Relaxed structures: Im-3m Nb(110) on Im-3m Li(110)

9 cells of Nb(110) on 8 of Li(110), with [1-11] along [1-12]; the film is strained by −0.6% and −0.6% in the plane and +1.1% along its normal. The learned potential PET-MAD placed the film on the substrate, for up to three pairs of terminations. DFT then relaxed up to 6 Å on each side of the interface, with the rest of the substrate held and the rest of the film rigid, and the same atoms of each slab alone.

The interface (Li40Nb45), relaxed in r2SCAN+rVV10:
85
Lattice="0 8.5092 0 -8.0226 -2.8364 0 0 0 34.56" pbc="T T F"
Li -6.026 0.017 6.577
Li -3.017 0.017 6.577
Li -0.009 0.017 6.577
Li -7.028 2.853 6.577
Li -4.02 2.853 6.577
Li -1.012 2.853 6.577
Li -5.023 5.69 6.577
Li -2.014 5.69 6.577
Li -7.015 -1.415 8.938
Li -4.006 -1.415 8.938
Li -8.018 1.421 8.938
Li -5.009 1.421 8.938
Li -2.001 1.421 8.938
Li -6.012 4.258 8.938
Li -3.004 4.258 8.938
Li -0.998 7.094 8.938
Li -6.017 0 11.353
Li -3.009 0 11.353
Li 0 0 11.353
Li -7.02 2.836 11.353
Li -4.011 2.836 11.353
Li -1.003 2.836 11.353
Li -5.014 5.673 11.353
Li -2.006 5.673 11.353
Li -8.003 1.439 13.625
Li -6.969 -1.421 13.704
Li -5.051 1.38 13.666
Li -5.97 4.231 13.698
Li -2.998 4.221 13.652
Li -3.992 7.048 13.748
Li -1.982 1.443 13.849
Li -0.972 7.065 13.795
Li -3.966 2.528 16.14
Li -7.893 -2.509 16.248
Li -2.694 -0.388 16.234
Li -5.574 -0.093 16.198
Li -7.259 3.083 16.174
Li -0.42 3.123 16.152
Li -2.277 5.263 16.192
Li -5.096 5.476 16.227
Nb -6.502 1.615 18.732
Nb -6.569 -1.213 18.767
Nb -1.163 -0.291 18.807
Nb -3.897 0.746 18.783
Nb -1.225 2.531 18.768
Nb -3.822 3.641 18.786
Nb -6.456 4.479 18.79
Nb -1.082 5.401 18.781
Nb -3.823 6.447 18.751
Nb -7.855 -2.137 21.081
Nb -5.192 -0.237 21.081
Nb -7.847 0.691 21.08
Nb -2.509 1.655 21.079
Nb -5.167 2.595 21.09
Nb -7.821 3.525 21.081
Nb -2.483 4.494 21.079
Nb -5.16 5.442 21.084
Nb -2.498 7.325 21.07
Nb -6.505 -1.189 23.418
Nb -1.156 -0.243 23.418
Nb -3.83 0.702 23.418
Nb -6.505 1.648 23.418
Nb -1.156 2.593 23.418
Nb -3.83 3.539 23.418
Nb -6.505 4.484 23.418
Nb -1.156 5.43 23.418
Nb -3.83 6.375 23.418
Nb -7.845 -2.133 25.784
Nb -5.171 -0.242 25.784
Nb -7.845 0.703 25.784
Nb -2.497 1.649 25.784
Nb -5.171 2.594 25.784
Nb -7.845 3.539 25.784
Nb -2.497 4.485 25.784
Nb -5.171 5.43 25.784
Nb -2.497 7.321 25.784
Nb -6.51 -1.192 28.026
Nb -1.161 -0.247 28.026
Nb -3.836 0.699 28.026
Nb -6.51 1.644 28.026
Nb -1.161 2.59 28.026
Nb -3.836 3.535 28.026
Nb -6.51 4.481 28.026
Nb -1.161 5.426 28.026
Nb -3.836 6.372 28.026

The strained slab of Im-3m Nb(110) alone (Nb45), relaxed in r2SCAN+rVV10:
45
Lattice="0 8.5092 0 -8.0226 -2.8364 0 0 0 22.4" pbc="T T F"
Nb -6.501 -1.193 6.556
Nb -1.153 -0.248 6.556
Nb -3.827 0.698 6.556
Nb -6.501 1.643 6.556
Nb -1.153 2.589 6.556
Nb -3.827 3.534 6.556
Nb -6.501 4.479 6.556
Nb -1.153 5.425 6.556
Nb -3.827 6.37 6.556
Nb -7.836 -2.138 8.831
Nb -5.162 -0.247 8.831
Nb -7.836 0.698 8.831
Nb -2.487 1.644 8.831
Nb -5.162 2.589 8.831
Nb -7.836 3.535 8.831
Nb -2.487 4.48 8.831
Nb -5.162 5.426 8.831
Nb -2.487 7.316 8.831
Nb -6.498 -1.191 11.198
Nb -1.149 -0.246 11.198
Nb -3.824 0.7 11.198
Nb -6.498 1.645 11.198
Nb -1.149 2.591 11.198
Nb -3.824 3.536 11.198
Nb -6.498 4.482 11.198
Nb -1.149 5.427 11.198
Nb -3.824 6.373 11.198
Nb -7.838 -2.136 13.563
Nb -5.164 -0.245 13.563
Nb -7.838 0.701 13.563
Nb -2.49 1.646 13.563
Nb -5.164 2.591 13.563
Nb -7.838 3.537 13.563
Nb -2.49 4.483 13.563
Nb -5.164 5.428 13.563
Nb -2.49 7.319 13.563
Nb -6.503 -1.195 15.806
Nb -1.155 -0.249 15.806
Nb -3.829 0.696 15.806
Nb -6.503 1.642 15.806
Nb -1.155 2.587 15.806
Nb -3.829 3.533 15.806
Nb -6.503 4.478 15.806
Nb -1.155 5.424 15.806
Nb -3.829 6.369 15.806
